Relaxed structures: P6422 TaSi2(10-10) on I-42d CuGaSe2(110)

4 cells of TaSi2(10-10) on 3 of CuGaSe2(110), with [0001] along [1-11]; the film is strained by +3.8% and +1.0% in the plane and −0.8% along its normal. The learned potential PET-MAD placed the film on the substrate, for up to three pairs of terminations. DFT then relaxed up to 6 Å on each side of the interface, with the rest of the substrate held and the rest of the film rigid, and the same atoms of each slab alone.

The strained slab of P6422 TaSi2(10-10) alone (72 Si and 36 Ta atoms), relaxed in r2SCAN+rVV10:
108
Lattice="6.7912 0 0 0.2424 19.2926 0 0 0 24" pbc="T T F"
Ta 0.271 4.644 6.504
Ta 0.331 9.467 6.503
Ta 0.392 14.29 6.503
Ta 0.453 19.113 6.504
Si 4.784 0.924 6.859
Si 2.489 3.541 6.859
Si 4.844 5.748 6.858
Si 2.55 8.365 6.859
Si 4.905 10.57 6.858
Si 2.611 13.188 6.858
Si 4.966 15.394 6.86
Si 2.672 18.011 6.857
Si 0.241 2.232 7.485
Si 0.301 7.055 7.486
Si 0.362 11.878 7.487
Si 0.423 16.701 7.486
Ta 2.478 1.031 8.223
Ta 4.795 3.434 8.222
Ta 2.538 5.854 8.223
Ta 4.856 8.257 8.222
Ta 2.599 10.677 8.222
Ta 4.916 13.08 8.222
Ta 2.66 15.5 8.222
Ta 4.977 17.904 8.222
Si 0.271 4.643 9.068
Si 0.332 9.467 9.068
Si 0.392 14.29 9.068
Si 0.453 19.113 9.068
Si 4.767 0.967 9.6
Si 2.506 3.498 9.599
Si 4.827 5.79 9.6
Si 2.566 8.321 9.599
Si 4.888 10.614 9.6
Si 2.627 13.144 9.599
Si 4.949 15.437 9.6
Si 2.688 17.967 9.599
Ta 0.241 2.232 10.298
Ta 0.301 7.055 10.298
Ta 0.362 11.878 10.298
Ta 0.423 16.701 10.298
Si 2.503 0.966 10.912
Si 4.771 3.499 10.912
Si 2.563 5.789 10.913
Si 4.831 8.322 10.912
Si 2.624 10.612 10.912
Si 4.892 13.145 10.912
Si 2.685 15.435 10.912
Si 4.952 17.968 10.912
Si 0.271 4.643 11.615
Si 0.332 9.466 11.615
Si 0.392 14.29 11.615
Si 0.453 19.113 11.615
Ta 4.762 1.027 12.339
Ta 2.511 3.437 12.337
Ta 4.823 5.85 12.339
Ta 2.572 8.26 12.337
Ta 4.883 10.673 12.339
Ta 2.632 13.083 12.337
Ta 4.944 15.496 12.339
Ta 2.693 17.906 12.337
Si 0.244 2.23 13.087
Si 0.304 7.053 13.087
Si 0.365 11.877 13.087
Si 0.425 16.7 13.087
Si 2.471 1.075 13.697
Si 4.807 3.386 13.694
Si 2.532 5.899 13.697
Si 4.868 8.209 13.694
Si 2.593 10.722 13.697
Si 4.929 13.032 13.694
Si 2.653 15.545 13.697
Si 4.989 17.855 13.694
Ta 0.27 4.643 14.336
Ta 0.331 9.466 14.336
Ta 0.392 14.289 14.336
Ta 0.452 19.112 14.336
Si 4.718 1.1 14.946
Si 2.559 3.366 14.946
Si 4.779 5.923 14.946
Si 2.62 8.189 14.946
Si 4.84 10.746 14.946
Si 2.681 13.012 14.946
Si 4.9 15.569 14.946
Si 2.741 17.835 14.946
Si 0.241 2.226 15.729
Si 0.302 7.049 15.729
Si 0.362 11.873 15.729
Si 0.423 16.696 15.729
Ta 2.471 0.971 16.386
Ta 4.808 3.491 16.381
Ta 2.532 5.794 16.386
Ta 4.868 8.314 16.381
Ta 2.592 10.617 16.386
Ta 4.929 13.137 16.381
Ta 2.653 15.441 16.386
Ta 4.989 17.96 16.381
Si 0.273 4.64 17.053
Si 0.333 9.463 17.053
Si 0.394 14.286 17.053
Si 0.454 19.11 17.053
Si 4.951 1.179 17.456
Si 2.335 3.283 17.45
Si 5.011 6.002 17.456
Si 2.396 8.106 17.45
Si 5.072 10.825 17.456
Si 2.457 12.929 17.45
Si 5.133 15.648 17.456
Si 2.517 17.752 17.45

The interface (36 Cu, 36 Ga, 72 Se, 72 Si and 36 Ta atoms), relaxed in r2SCAN+rVV10:
252
Lattice="6.7912 0 0 0.2424 19.2926 0 0 0 50.4" pbc="T T F"
Se 3.39 2.473 7.636
Se 1.207 8.904 7.636
Se 5.816 15.335 7.636
Se 5.645 5.7 7.978
Se 3.462 12.131 7.978
Se 1.279 18.562 7.978
Ga 3.076 0.388 8.556
Cu 5.298 3.41 8.581
Ga 0.893 6.819 8.556
Cu 3.115 9.841 8.581
Ga 5.502 13.249 8.556
Cu 0.932 16.271 8.581
Cu 2.5 3.028 9.778
Cu 0.317 9.459 9.778
Cu 4.925 15.889 9.778
Ga 6.724 0.004 9.975
Se 0.097 2.422 9.99
Se 2.306 5.522 9.986
Ga 4.541 6.434 9.975
Se 4.706 8.853 9.99
Se 6.915 11.953 9.986
Ga 2.358 12.865 9.975
Se 2.523 15.284 9.99
Se 4.732 18.384 9.986
Se 3.437 2.401 11.921
Ga 5.724 3.226 11.946
Cu 1.205 6.423 11.931
Se 1.254 8.832 11.921
Ga 3.541 9.657 11.946
Cu 5.814 12.854 11.931
Se 5.863 15.263 11.921
Ga 1.358 16.087 11.946
Cu 3.631 19.285 11.931
Se 5.72 5.647 11.966
Se 3.537 12.078 11.966
Se 1.354 18.509 11.966
Cu 0 0 13.924
Se 6.813 2.399 13.94
Ga 2.304 3.215 13.924
Se 2.343 5.639 13.909
Cu 4.608 6.431 13.924
Se 4.63 8.83 13.94
Ga 0.121 9.646 13.924
Se 0.16 12.07 13.909
Cu 2.425 12.862 13.924
Se 2.447 15.261 13.94
Ga 4.729 16.077 13.924
Se 4.769 18.501 13.909
Ga 3.396 0 15.902
Se 3.435 2.424 15.918
Cu 5.7 3.215 15.902
Se 5.721 5.615 15.887
Ga 1.213 6.431 15.902
Se 1.252 8.855 15.918
Cu 3.517 9.646 15.902
Se 3.538 12.045 15.887
Ga 5.821 12.862 15.902
Se 5.86 15.286 15.918
Cu 1.334 16.077 15.902
Se 1.355 18.476 15.887
Ga 0 0 17.88
Se 0.039 2.424 17.865
Cu 2.304 3.215 17.88
Se 2.326 5.615 17.895
Ga 4.608 6.431 17.88
Se 4.647 8.855 17.865
Cu 0.121 9.646 17.88
Se 6.934 12.045 17.895
Ga 2.425 12.862 17.88
Se 2.465 15.286 17.865
Cu 4.729 16.077 17.88
Se 4.751 18.476 17.895
Se 3.417 2.399 19.843
Se 1.234 8.83 19.843
Se 5.842 15.261 19.843
Cu 3.396 0 19.858
Ga 5.7 3.215 19.858
Se 5.739 5.639 19.873
Cu 1.213 6.431 19.858
Ga 3.517 9.646 19.858
Se 3.556 12.07 19.873
Cu 5.821 12.862 19.858
Ga 1.334 16.077 19.858
Se 1.373 18.501 19.873
Cu 0 0 21.836
Ga 2.304 3.215 21.836
Se 2.343 5.639 21.821
Cu 4.608 6.431 21.836
Ga 0.121 9.646 21.836
Se 0.16 12.07 21.821
Cu 2.425 12.862 21.836
Ga 4.729 16.077 21.836
Se 4.769 18.501 21.821
Se 6.813 2.399 21.851
Se 4.63 8.83 21.851
Se 2.447 15.261 21.851
Ga 3.396 0 23.814
Se 3.435 2.424 23.829
Cu 5.7 3.215 23.814
Se 5.721 5.615 23.799
Ga 1.213 6.431 23.814
Se 1.252 8.855 23.829
Cu 3.517 9.646 23.814
Se 3.538 12.045 23.799
Ga 5.821 12.862 23.814
Se 5.86 15.286 23.829
Cu 1.334 16.077 23.814
Se 1.355 18.476 23.799
Se 0.073 2.397 25.706
Cu 2.295 3.265 25.746
Cu 4.692 16.105 25.746
Se 2.337 5.645 25.788
Ga 4.646 6.449 25.814
Se 4.719 8.883 25.753
Cu 0.205 9.606 25.831
Se 6.929 12.007 25.767
Ga 2.423 12.851 25.832
Se 2.46 15.285 25.759
Se 4.787 18.478 25.781
Ga 0.301 19.265 25.855
Cu 5.59 12.998 27.445
Se 3.411 2.333 27.623
Ga 5.638 3.273 27.566
Cu 1.042 6.482 27.604
Se 5.824 15.344 27.698
Ga 1.31 16.104 27.729
Cu 3.617 19.249 27.7
Se 5.622 5.646 27.847
Se 1.389 8.868 27.763
Ga 3.642 9.665 27.78
Se 3.443 12.079 27.935
Se 1.371 18.53 27.926
Se 5.197 8.641 29.441
Se 2.264 5.579 29.523
Se 6.701 12.528 29.485
Se 6.716 2.489 29.62
Ga 0.396 10.109 29.639
Se 2.588 15.141 29.576
Se 4.887 18.259 29.556
Ga 2.504 3.115 29.741
Ga 5.161 15.774 30.074
Cu 2.246 12.644 30.31
Cu 6.686 0.092 30.368
Cu 3.593 4.656 31.551
Si 5.758 13.006 31.623
Si 5.713 3.455 31.684
Si 1.334 5.768 31.697
Si 1.516 15.357 31.713
Si 5.354 8.416 31.827
Si 1.438 10.397 31.767
Si 5.401 18.112 31.843
Si 3.408 2.204 31.948
Si 1.382 0.891 31.956
Si 3.555 11.84 32.126
Si 3.438 7.02 32.418
Si 3.493 16.644 32.502
Ta 5.836 15.48 32.775
Ta 5.629 1.071 33.044
Ta 5.751 5.854 32.983
Ta 1.272 13.003 32.998
Ta 1.238 17.87 32.986
Ta 1.18 3.384 33.086
Ta 1.167 8.146 33.061
Ta 5.776 10.657 33.077
Si 3.467 9.406 33.651
Si 3.548 14.298 33.656
Si 3.607 19.047 33.689
Si 3.447 4.622 33.89
Si 1.112 0.954 34.429
Si 5.67 3.466 34.393
Si 1.2 5.752 34.415
Si 5.728 8.284 34.432
Si 1.261 10.557 34.394
Si 5.798 13.122 34.373
Si 1.275 15.415 34.383
Si 5.859 17.946 34.44
Ta 3.403 2.19 35.007
Ta 3.531 11.844 34.952
Ta 3.469 7.021 35.1
Ta 3.573 16.674 35.095
Si 5.638 0.941 35.697
Si 1.152 3.454 35.707
Si 5.727 5.763 35.679
Si 1.221 8.278 35.7
Si 5.776 10.593 35.695
Si 1.283 13.091 35.673
Si 5.82 15.414 35.675
Si 1.33 17.94 35.676
Si 3.499 9.46 36.325
Si 3.546 14.242 36.305
Si 3.602 19.081 36.336
Si 3.436 4.606 36.387
Ta 1.129 0.995 37.096
Ta 5.67 3.404 37.094
Ta 1.19 5.818 37.096
Ta 5.73 8.227 37.094
Ta 1.251 10.641 37.096
Ta 5.791 13.05 37.094
Ta 1.311 15.464 37.096
Ta 5.851 17.873 37.094
Si 3.402 2.2 37.836
Si 3.462 7.023 37.836
Si 3.523 11.846 37.836
Si 3.583 16.669 37.836
Si 5.651 1.051 38.477
Si 1.149 3.345 38.476
Si 5.712 5.874 38.477
Si 1.21 8.168 38.476
Si 5.772 10.697 38.477
Si 1.271 12.991 38.476
Si 5.833 15.521 38.477
Si 1.331 17.814 38.476
Ta 3.429 4.61 39.105
Ta 3.49 9.433 39.105
Ta 3.55 14.256 39.105
Ta 3.611 19.08 39.105
Si 1.116 1.041 39.789
Si 5.681 3.353 39.79
Si 1.177 5.864 39.789
Si 5.742 8.177 39.79
Si 1.238 10.688 39.789
Si 5.803 13 39.79
Si 1.298 15.511 39.789
Si 5.863 17.823 39.79
Si 3.398 2.197 40.324
Si 3.459 7.02 40.324
Si 3.519 11.844 40.324
Si 3.58 16.667 40.324
Ta 5.638 0.994 41.172
Ta 1.159 3.403 41.168
Ta 5.699 5.817 41.172
Ta 1.22 8.226 41.168
Ta 5.76 10.64 41.172
Ta 1.28 13.049 41.168
Ta 5.82 15.464 41.172
Ta 1.341 17.872 41.168
Si 3.429 4.603 41.921
Si 3.49 9.426 41.921
Si 3.55 14.249 41.921
Si 3.611 19.072 41.921
Si 1.143 1.102 42.524
Si 5.695 3.287 42.538
Si 1.203 5.925 42.524
Si 5.756 8.11 42.538
Si 1.264 10.748 42.524
Si 5.816 12.933 42.538
Si 1.325 15.572 42.524
Si 5.877 17.756 42.538
Ta 3.421 2.191 42.881
Ta 3.482 7.014 42.881
Ta 3.542 11.837 42.881
Ta 3.603 16.66 42.881

The strained slab of P6422 TaSi2(10-10) alone (72 Si and 36 Ta atoms), relaxed in r2SCAN+rVV10:
108
Lattice="6.7912 0 0 0.2424 19.2926 0 0 0 24" pbc="T T F"
Si 1.362 0.905 6.459
Si 5.464 3.546 6.458
Si 1.422 5.728 6.459
Si 5.525 8.37 6.459
Si 1.483 10.551 6.459
Si 5.586 13.193 6.458
Si 1.543 15.374 6.459
Si 5.646 18.016 6.459
Si 3.413 2.227 6.921
Si 3.473 7.05 6.921
Si 3.534 11.873 6.921
Si 3.594 16.696 6.921
Ta 5.666 1.056 7.569
Ta 1.158 3.396 7.568
Ta 5.727 5.879 7.568
Ta 1.219 8.219 7.568
Ta 5.787 10.702 7.568
Ta 1.279 13.042 7.568
Ta 5.848 15.525 7.569
Ta 1.34 17.865 7.568
Si 3.442 4.638 8.266
Si 3.502 9.462 8.266
Si 3.563 14.285 8.266
Si 3.624 19.108 8.266
Si 1.134 0.971 8.971
Si 5.689 3.483 8.97
Si 1.195 5.794 8.971
Si 5.75 8.306 8.97
Si 1.255 10.617 8.971
Si 5.811 13.129 8.969
Si 1.316 15.44 8.971
Si 5.871 17.952 8.97
Ta 3.412 2.227 9.644
Ta 3.473 7.05 9.644
Ta 3.533 11.873 9.644
Ta 3.594 16.697 9.644
Si 5.652 0.966 10.246
Si 1.171 3.489 10.246
Si 5.713 5.789 10.246
Si 1.232 8.312 10.246
Si 5.773 10.612 10.246
Si 1.293 13.135 10.246
Si 5.834 15.435 10.246
Si 1.353 17.958 10.246
Si 3.441 4.639 10.906
Si 3.502 9.462 10.906
Si 3.562 14.286 10.906
Si 3.623 19.109 10.906
Ta 1.141 1.023 11.659
Ta 5.681 3.433 11.657
Ta 1.202 5.846 11.659
Ta 5.742 8.256 11.657
Ta 1.262 10.669 11.659
Ta 5.803 13.079 11.657
Ta 1.323 15.492 11.659
Ta 5.863 17.902 11.657
Si 3.413 2.228 12.398
Si 3.474 7.052 12.398
Si 3.535 11.875 12.398
Si 3.595 16.698 12.398
Si 5.663 1.08 13.04
Si 1.161 3.373 13.039
Si 5.723 5.903 13.04
Si 1.222 8.196 13.039
Si 5.784 10.726 13.04
Si 1.282 13.019 13.039
Si 5.844 15.549 13.04
Si 1.343 17.843 13.039
Ta 3.441 4.639 13.667
Ta 3.501 9.462 13.667
Ta 3.562 14.285 13.667
Ta 3.623 19.108 13.667
Si 1.128 1.07 14.352
Si 5.693 3.382 14.353
Si 1.189 5.893 14.352
Si 5.754 8.205 14.353
Si 1.249 10.716 14.352
Si 5.814 13.028 14.353
Si 1.31 15.539 14.352
Si 5.875 17.852 14.353
Si 3.41 2.226 14.886
Si 3.471 7.049 14.886
Si 3.531 11.872 14.886
Si 3.592 16.695 14.886
Ta 5.65 1.023 15.735
Ta 1.171 3.432 15.73
Ta 5.711 5.846 15.735
Ta 1.231 8.255 15.73
Ta 5.771 10.669 15.735
Ta 1.292 13.078 15.73
Ta 5.832 15.492 15.735
Ta 1.353 17.901 15.73
Si 3.441 4.631 16.483
Si 3.502 9.454 16.483
Si 3.562 14.277 16.483
Si 3.623 19.101 16.483
Si 1.155 1.131 17.086
Si 5.707 3.316 17.101
Si 1.215 5.954 17.086
Si 5.768 8.139 17.101
Si 1.276 10.777 17.086
Si 5.828 12.962 17.101
Si 1.336 15.6 17.086
Si 5.889 17.785 17.101
Ta 3.433 2.219 17.443
Ta 3.493 7.042 17.443
Ta 3.554 11.866 17.443
Ta 3.615 16.689 17.443
